Relaxed surfaces of TiFe5 (F-43m)

Miller indices refer to the conventional cell with roughly a = 6.6 Å. A slab's termination, or an adsorbate's site, needn't be the most stable one. Unless it was free, the lattice is the bulk crystal's, which may come from another functional.

A (531) slab (45 Fe and 9 Ti atoms, net moment 107.7 μB), relaxed in r2SCAN with the first 22 atoms held:
54
Lattice="8.2519 0 0 -1.3753 8.1365 0 0 0 24.5252" pbc="T T F"
Fe 2.065 2.443 10.342
Fe 6.191 2.438 10.339
Fe 1.375 6.511 10.336
Ti 4.126 6.277 10.767
Fe 4.123 3.487 10.91
Fe 4.126 0.697 11.051
Fe 6.877 0.467 11.475
Fe 2.065 4.53 11.478
Fe 6.191 4.535 11.481
Ti 1.375 0.232 11.905
Fe -0.003 5.579 12.049
Fe 0 2.79 12.19
Fe 2.751 2.559 12.614
Fe 2.065 6.627 12.62
Fe 6.191 6.622 12.617
Ti 5.501 2.325 13.044
Fe 4.123 7.671 13.188
Fe 4.126 4.882 13.329
Fe 3.44 0.578 13.756
Fe 7.566 0.583 13.759
Fe 6.877 4.651 13.753
Ti 1.375 4.417 14.183
Fe 6.986 5.159 7.515
Ti -1.28 7.982 7.613
Fe 6.908 2.472 7.98
Fe 1.277 2.567 8.046
Fe 0.757 6.187 8.037
Fe 4.817 6.311 7.953
Ti 4.115 2.167 8.634
Fe 2.786 7.402 8.605
Fe 2.777 4.699 8.971
Fe 6.19 0.317 9.126
Fe 2.091 0.35 9.118
Fe 5.485 4.417 9.121
Ti -0.012 4.18 9.722
Fe 0.026 1.362 9.785
Fe 6.873 6.7 9.945
Fe 1.355 1.608 14.338
Fe 0.012 6.952 14.427
Fe 3.452 2.721 14.901
Fe 7.575 2.684 14.915
Fe 2.782 6.712 14.944
Ti 5.538 6.521 15.276
Fe 5.43 0.962 15.406
Fe 5.529 3.684 15.525
Fe -0.582 4.812 16.048
Fe 8.12 0.716 16.144
Fe 3.475 4.763 16.172
Ti 2.666 0.42 16.277
Fe 1.485 3.045 16.492
Fe 1.408 5.846 16.712
Fe 4.088 2.42 17.139
Fe -0.733 6.898 17.141
Fe 3.648 7.335 17.058

A (311) slab (60 Fe and 12 Ti atoms, net moment 142.3 μB), relaxed in r2SCAN with the first 26 atoms held:
72
Lattice="8.2519 0 0 2.7506 9.1228 0 0 0 26.8889" pbc="T T F"
Fe 1.379 2.072 11.413
Fe 2.754 6.634 11.413
Ti 5.501 3.317 12.175
Ti 6.877 7.879 12.175
Fe 7.563 1.449 12.431
Fe 3.437 1.452 12.426
Fe 8.252 3.735 12.431
Fe 4.812 6.013 12.426
Fe 8.938 6.01 12.431
Fe 9.627 8.296 12.431
Fe 2.751 4.147 12.683
Fe 4.126 8.708 12.683
Fe 5.505 0.828 13.444
Fe 6.88 5.39 13.444
Ti 1.375 2.073 14.207
Ti 2.751 6.635 14.207
Fe 3.437 0.205 14.463
Fe 7.563 0.208 14.458
Fe 4.126 2.491 14.463
Fe 4.812 4.766 14.463
Fe 8.938 4.769 14.458
Fe 5.501 7.052 14.463
Fe 6.877 2.903 14.715
Fe 8.252 7.464 14.715
Fe 2.754 4.146 15.476
Fe 4.129 8.707 15.476
Fe 1.458 4.558 7.397
Ti 4.198 1.201 8.295
Fe 7.015 1.596 8.309
Fe 3.437 3.93 8.334
Fe 7.631 3.961 8.343
Ti 5.449 5.842 8.276
Fe 8.292 6.189 8.342
Fe 9.113 8.471 8.315
Fe 4.509 8.553 8.305
Fe 1.406 2.211 8.805
Fe 2.706 6.515 8.804
Fe 5.534 3.289 9.302
Fe 6.867 7.896 9.265
Ti 8.251 0.001 10.204
Ti 9.626 4.566 10.2
Fe 2.741 0.416 10.349
Fe 3.459 2.695 10.404
Fe 7.554 2.693 10.369
Fe 4.14 4.96 10.407
Fe 4.805 7.266 10.368
Fe 8.91 7.275 10.37
Fe 5.517 0.819 10.679
Fe 6.893 5.392 10.67
Ti 5.495 0.829 16.21
Ti 6.852 5.399 16.204
Fe 8.253 1.264 16.493
Fe 4.813 3.521 16.516
Fe 8.928 3.513 16.501
Fe 9.634 5.809 16.531
Fe 6.214 8.08 16.516
Fe 10.32 8.068 16.509
Fe 2.759 1.653 16.694
Fe 4.115 6.226 16.728
Fe 6.859 2.913 17.558
Fe 8.273 7.452 17.605
Ti 2.713 4.032 18.131
Ti 4.158 8.816 18.128
Fe 6.895 0.385 18.509
Fe 8.132 5.016 18.494
Fe 4.123 0.034 18.564
Fe 4.794 2.234 18.561
Fe 8.894 2.292 18.629
Fe 5.453 4.615 18.556
Fe 2.281 6.812 18.563
Fe 6.101 6.823 18.554
Fe 2.694 1.669 19.531

A (531) slab (45 Fe and 9 Ti atoms, net moment 108 μB), relaxed in r2SCAN with the first 21 atoms held:
54
Lattice="8.2519 0 0 -1.3753 8.1365 0 0 0 24.9553" pbc="T T F"
Fe 2.065 2.443 10.772
Fe 6.191 2.438 10.769
Fe 1.375 6.511 10.767
Ti 4.126 6.277 11.197
Fe 4.123 3.487 11.34
Fe 4.126 0.697 11.481
Fe 6.877 0.467 11.905
Fe 2.065 4.53 11.908
Fe 6.191 4.535 11.911
Ti 1.375 0.232 12.336
Fe -0.003 5.579 12.479
Fe 0 2.79 12.62
Fe 2.751 2.559 13.044
Fe 2.065 6.627 13.05
Fe 6.191 6.622 13.047
Ti 5.501 2.325 13.474
Fe 4.123 7.671 13.618
Fe 4.126 4.882 13.759
Fe 3.44 0.578 14.186
Fe 7.566 0.583 14.189
Fe 6.877 4.651 14.183
Fe 5.697 0.559 7.357
Fe 6.937 5.271 7.91
Ti -1.357 8.068 8.024
Fe 1.37 2.544 8.44
Fe 6.913 2.474 8.401
Fe 4.812 6.36 8.389
Fe 0.742 6.215 8.465
Ti 4.14 2.142 9.039
Fe 2.767 7.438 8.988
Fe 2.783 4.681 9.404
Fe 2.081 0.343 9.549
Fe 5.477 4.424 9.525
Fe 6.18 0.304 9.639
Ti -0.022 4.179 10.124
Fe 0.031 1.38 10.219
Fe 6.866 6.705 10.375
Ti 1.393 4.43 14.563
Fe 1.359 1.629 14.772
Fe 0.015 6.967 14.859
Fe 7.549 2.682 15.327
Fe 3.466 2.721 15.384
Fe 2.776 6.739 15.362
Ti 5.54 6.503 15.69
Fe 5.479 0.923 15.8
Fe 5.517 3.661 16
Fe -0.573 4.827 16.458
Fe -0.09 0.724 16.559
Fe 3.436 4.777 16.575
Ti 2.722 0.488 16.71
Fe 1.372 3.113 16.871
Fe 1.401 5.892 17.096
Fe 3.729 7.221 17.454
Fe -0.743 6.907 17.567

A (221) slab (50 Fe and 10 Ti atoms, net moment 119.4 μB), relaxed in r2SCAN with the first 24 atoms held:
60
Lattice="4.7642 0 0 0 14.2927 0 0 0 25.6494" pbc="T T F"
Ti 2.382 11.911 10.719
Fe 2.382 0.398 10.996
Fe 2.382 7.546 11.002
Fe 2.382 3.176 11.28
Fe 1.194 9.527 11.562
Fe 3.57 9.527 11.562
Ti 0 1.588 11.842
Fe 0 4.368 12.119
Fe 0 11.516 12.125
Fe 0 7.146 12.403
Fe 1.188 13.497 12.685
Fe 3.576 13.497 12.685
Ti 2.382 5.558 12.965
Fe 2.382 1.194 13.247
Fe 2.382 8.338 13.242
Fe 2.382 11.117 13.526
Fe 1.194 3.174 13.808
Fe 3.57 3.174 13.808
Ti 0 9.528 14.088
Fe 0 5.164 14.37
Fe 0 12.309 14.365
Fe 0 0.794 14.649
Fe 1.188 7.144 14.931
Fe 3.576 7.144 14.931
Fe 0 3.045 7.584
Ti 0 14.22 7.619
Fe 0 9.5 7.807
Fe 1.19 11.817 8.14
Fe 3.575 11.817 8.14
Fe 0 5.502 8.233
Ti 2.382 4.024 8.604
Fe 2.382 6.92 8.613
Fe 2.382 13.791 8.76
Fe 2.382 9.568 9.152
Fe 1.199 1.582 9.257
Fe 3.566 1.582 9.257
Ti 0 7.893 9.71
Fe 0 10.692 9.838
Fe 0 3.543 9.904
Fe 0 13.489 10.2
Fe 1.2 5.563 10.438
Fe 3.564 5.563 10.438
Ti 2.382 13.5 15.149
Fe 2.382 2.007 15.53
Fe 2.382 9.142 15.501
Fe 2.382 4.782 15.747
Fe 1.189 11.101 16.113
Fe 3.575 11.101 16.113
Ti 0 3.205 16.344
Fe 0 13.122 16.632
Fe 0 6.028 16.682
Fe 0 8.74 16.729
Fe 1.207 0.743 17.18
Fe 3.557 0.743 17.18
Ti 2.382 7.156 17.294
Fe 2.382 12.776 17.673
Fe 2.382 2.805 17.802
Fe 2.382 9.8 17.776
Fe 1.229 4.823 18.233
Fe 3.536 4.823 18.233

A (310) slab (50 Fe and 10 Ti atoms, net moment 120 μB), relaxed in r2SCAN:
60
Lattice="6.7377 0 0 0 10.6532 0 0 0 25.3506" pbc="T T F"
Fe 2.511 5.363 7.384
Fe 0.939 6.981 7.819
Fe 0.4 1.33 8.002
Ti 0.052 4.256 8.091
Fe 1.696 9.508 8.22
Fe 2.523 3.134 8.296
Fe 5.972 8.637 8.34
Fe 4.286 10.212 8.846
Fe 4.176 4.719 8.906
Ti 3.397 7.477 9.018
Fe 5.035 2.177 9.185
Fe 2.496 1.033 9.405
Fe 5.895 6.413 9.376
Fe 0.836 2.638 9.97
Fe 1.724 5.322 10.034
Fe 0.83 7.963 10.011
Ti 6.729 10.641 10.123
Fe 2.578 9.586 10.546
Fe 5.906 4.283 10.552
Fe 4.229 5.874 11.048
Fe 4.212 0.54 11.07
Ti 3.369 3.192 11.09
Fe 5.068 8.527 11.086
Fe 5.911 2.146 11.642
Fe 2.544 7.455 11.617
Fe 0.855 3.725 12.124
Ti 0.015 6.393 12.138
Fe 1.69 1.059 12.156
Fe 0.863 9.059 12.157
Fe 2.534 5.329 12.651
Fe 5.903 10.651 12.699
Fe 4.224 1.601 13.227
Fe 5.059 4.267 13.194
Fe 4.232 6.921 13.194
Ti 3.384 9.587 13.213
Fe 2.542 3.181 13.709
Fe 5.912 8.525 13.734
Ti 0.001 2.135 14.261
Fe 0.843 4.786 14.281
Fe 1.699 7.453 14.264
Fe 0.86 10.106 14.303
Fe 2.537 1.043 14.799
Fe 5.947 6.394 14.805
Ti 3.361 5.339 15.228
Fe 5.093 0.004 15.316
Fe 4.199 8.017 15.34
Fe 4.205 2.688 15.381
Fe 5.865 4.294 15.946
Fe 2.526 9.567 15.974
Fe 1.666 3.15 16.166
Ti 0.028 8.503 16.333
Fe 0.807 0.608 16.445
Fe 0.917 5.768 16.505
Fe 2.603 7.342 17.011
Fe 5.892 2.193 17.054
Fe 5.064 6.471 17.13
Ti 3.421 1.07 17.26
Fe 3.769 3.997 17.349
Fe 4.308 8.999 17.531
Fe 5.88 10.616 17.967

A (221) slab (50 Fe and 10 Ti atoms, net moment 119.4 μB), relaxed in r2SCAN with the first 24 atoms held:
60
Lattice="4.7642 0 0 0 14.2927 0 0 0 25.648" pbc="T T F"
Fe 1.194 1.586 10.719
Fe 3.57 1.586 10.719
Ti 0 7.94 10.999
Fe 0 3.576 11.282
Fe 0 10.72 11.276
Fe 0 13.499 11.56
Fe 1.188 5.556 11.842
Fe 3.576 5.556 11.842
Ti 2.382 11.911 12.122
Fe 2.382 0.398 12.399
Fe 2.382 7.546 12.405
Fe 2.382 3.176 12.683
Fe 1.194 9.527 12.965
Fe 3.57 9.527 12.965
Ti 0 1.588 13.245
Fe 0 4.368 13.522
Fe 0 11.516 13.528
Fe 0 7.146 13.806
Fe 1.188 13.497 14.088
Fe 3.576 13.497 14.088
Ti 2.382 5.558 14.368
Fe 2.382 8.338 14.645
Fe 2.382 1.194 14.65
Fe 2.382 11.117 14.929
Fe 1.236 3.855 7.407
Fe 3.528 3.855 7.407
Fe 2.382 5.903 7.849
Fe 2.382 13.347 7.842
Ti 2.382 10.264 7.874
Fe 2.382 1.591 8.411
Fe 1.196 7.961 8.468
Fe 3.569 7.961 8.468
Ti 0 0.032 8.842
Fe 0 2.723 8.975
Fe 0 9.889 9.049
Fe 0 5.521 9.266
Fe 1.19 11.923 9.543
Fe 3.574 11.923 9.543
Ti 2.382 3.96 9.904
Fe 2.382 6.724 10.109
Fe 2.382 13.889 10.153
Fe 2.382 9.522 10.499
Fe 1.206 3.162 15.214
Fe 3.558 3.162 15.214
Ti 0 9.547 15.451
Fe 0 5.177 15.78
Fe 0 12.337 15.821
Fe 0 0.857 15.927
Fe 1.199 7.147 16.415
Fe 3.565 7.147 16.415
Ti 2.382 13.478 16.492
Fe 2.382 9.241 16.904
Fe 2.382 1.813 17.007
Fe 2.382 4.724 16.993
Ti 0 3.109 17.483
Fe 1.172 11.19 17.548
Fe 3.592 11.19 17.548
Fe 0 13.669 17.8
Fe 0 8.854 17.936
Fe 0 5.764 18.045

A (110) slab (50 Fe and 10 Ti atoms, net moment 119.1 μB), relaxed in r2SCAN:
60
Lattice="6.7377 0 0 0 9.5285 0 0 0 26.6163" pbc="T T F"
Fe 2.931 4.874 7.411
Fe 5.561 7.027 7.419
Fe 0.806 1.181 8.396
Fe 0.876 3.574 8.434
Fe 0.82 5.938 8.477
Fe 0.761 8.34 8.486
Ti 3.42 2.428 8.688
Fe 5.054 4.832 8.783
Ti 3.341 7.135 8.761
Fe 5.08 9.414 8.777
Fe 2.507 0.013 9.616
Fe 5.926 2.394 9.627
Fe 2.498 4.759 9.726
Fe 5.919 7.137 9.742
Ti 0.029 0.011 10.928
Fe 4.214 1.187 10.896
Fe 1.676 2.384 10.918
Fe 4.216 3.575 10.937
Ti 0 4.757 10.955
Fe 4.202 5.951 10.99
Fe 1.672 7.146 10.954
Fe 4.196 8.344 10.956
Fe 2.518 0.018 12.091
Fe 5.898 2.375 12.108
Fe 2.522 4.748 12.13
Fe 5.904 7.153 12.132
Fe 5.05 0.008 13.294
Fe 0.836 1.201 13.302
Ti 3.369 2.382 13.308
Fe 0.836 3.563 13.315
Fe 5.05 4.756 13.322
Fe 0.844 5.954 13.315
Ti 3.357 7.146 13.308
Fe 0.844 8.339 13.301
Fe 2.522 0.016 14.487
Fe 5.898 2.389 14.508
Fe 2.518 4.746 14.526
Fe 5.904 7.14 14.484
Fe 4.202 8.342 15.626
Ti 0 0.007 15.661
Fe 4.216 1.189 15.679
Fe 1.676 2.381 15.699
Fe 4.214 3.577 15.72
Ti 0.029 4.753 15.688
Fe 4.196 5.949 15.661
Fe 1.672 7.146 15.662
Fe 2.498 0.005 16.89
Fe 5.919 7.156 16.874
Fe 5.926 2.37 16.989
Fe 2.507 4.751 17
Fe 5.08 4.879 17.839
Fe 5.054 9.461 17.833
Ti 3.42 2.336 17.928
Ti 3.341 7.157 17.855
Fe 0.761 5.953 18.13
Fe 0.82 8.354 18.139
Fe 0.876 1.19 18.182
Fe 0.806 3.583 18.22
Fe 5.561 7.266 19.198
Fe 2.931 9.419 19.205
